Relaxed point defects in ScTi8N11 (P-1)

Each is one defect in a periodic cell, named by the atoms that it adds and removes. Nearby atoms may have rearranged, and its site needn't be the most stable one. Unless it was free, the lattice is the bulk crystal's, which may come from another functional.

One interstitial He atom (HeN11ScTi8), relaxed in r2SCAN with the lattice free:
21
Lattice="0.8539 -5.1029 0.0391 -5.2122 -0.0156 -0.0431 -0.9393 -0.1005 -8.0095" pbc="T T T"
N -3.571 -4.337 -7.594
He -1.744 -2.976 -7.351
N -5.135 -1.823 -6.743
Ti -3.504 -0.748 -6.701
N -0.884 -4.725 -6.063
Ti -4.322 -3.454 -5.991
N -2.699 -2.282 -5.395
Ti -0.895 -1.194 -5.15
N -3.526 -5.046 -4.778
Ti -1.809 -3.912 -4.493
N -0.08 -2.719 -4.027
Ti -3.563 -1.545 -3.599
N -1.845 -0.406 -3.319
Ti -4.47 -4.254 -2.936
N -2.68 -3.167 -2.677
Ti -1.055 -1.996 -2.109
N -4.484 -0.738 -2.023
Ti -1.878 -4.698 -1.405
N -0.219 -3.625 -1.367
N -1.824 -1.112 -0.516
Sc -0.036 -0.128 -0.043
